Relaxed surfaces of Sc5Hf3N8 (R-3m)

Miller indices refer to the conventional cell with roughly a = 6.4 Å, c = 15.7 Å. A slab's termination, or an adsorbate's site, needn't be the most stable one. Unless it was free, the lattice is the bulk crystal's, which may come from another functional.

A (01-12) slab (6 Hf, 16 N and 10 Sc atoms), relaxed in r2SCAN with the first 16 atoms held:
32
Lattice="6.3707 0 0 0 6.3715 0 0 0 21.7918" pbc="T T F"
Sc 0 0.012 6.334
N 1.619 1.569 6.277
N 4.752 1.569 6.277
Sc 3.185 3.177 6.334
N 1.615 4.802 6.3
N 4.756 4.802 6.3
Hf 3.185 0.02 6.386
Sc 0 3.174 6.361
Sc 1.593 1.593 8.522
Sc 4.778 1.593 8.522
N 0 3.207 8.537
N 3.185 3.214 8.522
Hf 1.593 4.779 8.522
Hf 4.778 4.779 8.522
N 0 6.344 8.522
N 3.185 6.351 8.508
Hf 0 3.22 10.747
Sc 3.185 3.206 10.75
Sc 3.185 6.347 10.748
Sc 0 6.36 10.75
N 1.584 1.605 10.837
N 4.786 1.605 10.837
N 1.585 4.775 10.793
N 4.785 4.775 10.793
Hf 1.598 1.592 12.914
Hf 4.772 1.592 12.914
N 0 0.048 13.032
N 3.185 0.05 13.047
N 3.185 3.147 13.031
N 0 3.151 13.032
Sc 1.596 4.786 12.95
Sc 4.775 4.786 12.95

A (01-12) slab (6 Hf, 16 N and 10 Sc atoms), relaxed in r2SCAN with the first 16 atoms held:
32
Lattice="6.3707 0 0 0 6.3715 0 0 0 21.7918" pbc="T T F"
N 0 0.043 6.265
N 3.185 0.045 6.251
N 0 3.148 6.259
N 3.185 3.141 6.265
Hf 1.598 1.588 6.386
Hf 4.773 1.588 6.386
Sc 1.595 4.782 6.357
Sc 4.776 4.782 6.357
Sc 0 0.001 8.517
Sc 3.185 0.001 8.517
N 1.579 1.608 8.497
N 4.792 1.608 8.497
Hf 0 3.187 8.517
Sc 3.185 3.187 8.517
N 1.579 4.766 8.537
N 4.792 4.766 8.537
Sc 1.58 1.602 10.746
Sc 4.79 1.602 10.746
Hf 1.58 4.763 10.747
Hf 4.791 4.763 10.747
N 0 3.193 10.797
N 3.185 3.205 10.796
N 0 6.346 10.795
N 3.185 6.357 10.828
Hf 3.185 0.016 12.913
Sc 0 3.169 12.95
Sc 0 0.008 12.961
N 1.618 1.565 13.018
N 4.753 1.565 13.018
Sc 3.185 3.173 12.961
N 1.615 4.798 12.99
N 4.756 4.798 12.99

A (01-12) slab with O added as an adsorbate (6 Hf, 16 N, 1 O and 10 Sc atoms), relaxed in r2SCAN with the first 16 atoms held:
33
Lattice="6.3707 0 0 0 6.3715 0 0 0 21.7918" pbc="T T F"
Sc 0 0.012 6.334
N 1.619 1.569 6.277
N 4.752 1.569 6.277
Sc 3.185 3.177 6.334
N 1.615 4.802 6.3
N 4.756 4.802 6.3
Hf 3.185 0.02 6.386
Sc 0 3.174 6.361
Sc 1.593 1.593 8.522
Sc 4.778 1.593 8.522
N 0 3.207 8.537
N 3.185 3.214 8.522
Hf 1.593 4.779 8.522
Hf 4.778 4.779 8.522
N 0 6.344 8.522
N 3.185 6.351 8.508
Sc 0 0.025 10.773
Sc 3.185 0.041 10.806
Hf 0 3.155 10.773
Sc 3.185 3.153 10.825
N 1.608 4.768 10.754
N 4.762 4.768 10.754
N 1.576 1.612 10.858
N 4.795 1.612 10.858
N 0 3.329 12.838
N 0 6.252 12.834
Sc 1.58 4.796 12.931
Sc 4.791 4.796 12.931
N 3.185 0.079 13.096
N 3.185 3.124 13.084
Hf 1.5 1.593 13.231
Hf 4.87 1.593 13.231
O 0 1.608 14.606

A (01-12) slab with O added as an adsorbate (6 Hf, 16 N, 1 O and 10 Sc atoms), relaxed in r2SCAN with the first 16 atoms held:
33
Lattice="6.3707 0 0 0 6.3715 0 0 0 21.7918" pbc="T T F"
Sc 0 0.012 6.334
N 1.619 1.569 6.277
N 4.752 1.569 6.277
Sc 3.185 3.177 6.334
N 1.615 4.802 6.3
N 4.756 4.802 6.3
Hf 3.185 0.02 6.386
Sc 0 3.174 6.361
Sc 1.593 1.593 8.522
Sc 4.778 1.593 8.522
N 0 3.207 8.537
N 3.185 3.214 8.522
Hf 1.593 4.779 8.522
Hf 4.778 4.779 8.522
N 0 6.344 8.522
N 3.185 6.351 8.508
N 1.577 1.607 10.844
N 4.79 1.578 10.82
Hf 0.045 3.193 10.776
Sc 3.156 3.19 10.779
N 1.577 4.758 10.764
N 4.793 4.792 10.76
Sc 0.047 6.363 10.823
Sc 3.135 6.36 10.803
Hf 4.763 1.6 12.911
N 3.319 3.174 12.867
N 6.227 3.18 12.864
Sc 4.765 4.788 12.935
N 3.177 0.058 13.101
N 6.365 0.062 13.09
Hf 1.593 1.635 13.254
Sc 1.598 4.566 13.402
O 1.581 2.991 14.674

A (01-12) slab with O added as an adsorbate (6 Hf, 16 N, 1 O and 10 Sc atoms), relaxed in r2SCAN with the first 16 atoms held:
33
Lattice="6.3707 0 0 0 6.3715 0 0 0 21.7918" pbc="T T F"
Sc 0 0.012 6.334
N 1.619 1.569 6.277
N 4.752 1.569 6.277
Sc 3.185 3.177 6.334
N 1.615 4.802 6.3
N 4.756 4.802 6.3
Hf 3.185 0.02 6.386
Sc 0 3.174 6.361
Sc 1.593 1.593 8.522
Sc 4.778 1.593 8.522
N 0 3.207 8.537
N 3.185 3.214 8.522
Hf 1.593 4.779 8.522
Hf 4.778 4.779 8.522
N 0 6.344 8.522
N 3.185 6.351 8.508
N 4.799 1.616 10.699
Sc 3.223 0.024 10.793
Sc 6.339 0.019 10.803
Sc 3.211 3.167 10.802
Hf 6.326 3.161 10.798
N 1.578 4.766 10.765
N 4.788 4.768 10.811
N 1.582 1.603 10.859
N 0.04 0.013 12.995
N 3.153 0.016 13
Hf 1.606 1.581 12.967
N 0.032 3.18 12.967
N 3.145 3.176 12.995
Sc 1.599 4.786 12.982
Sc 4.767 4.79 13.019
Hf 4.779 1.595 13.468
O 4.806 1.629 15.246
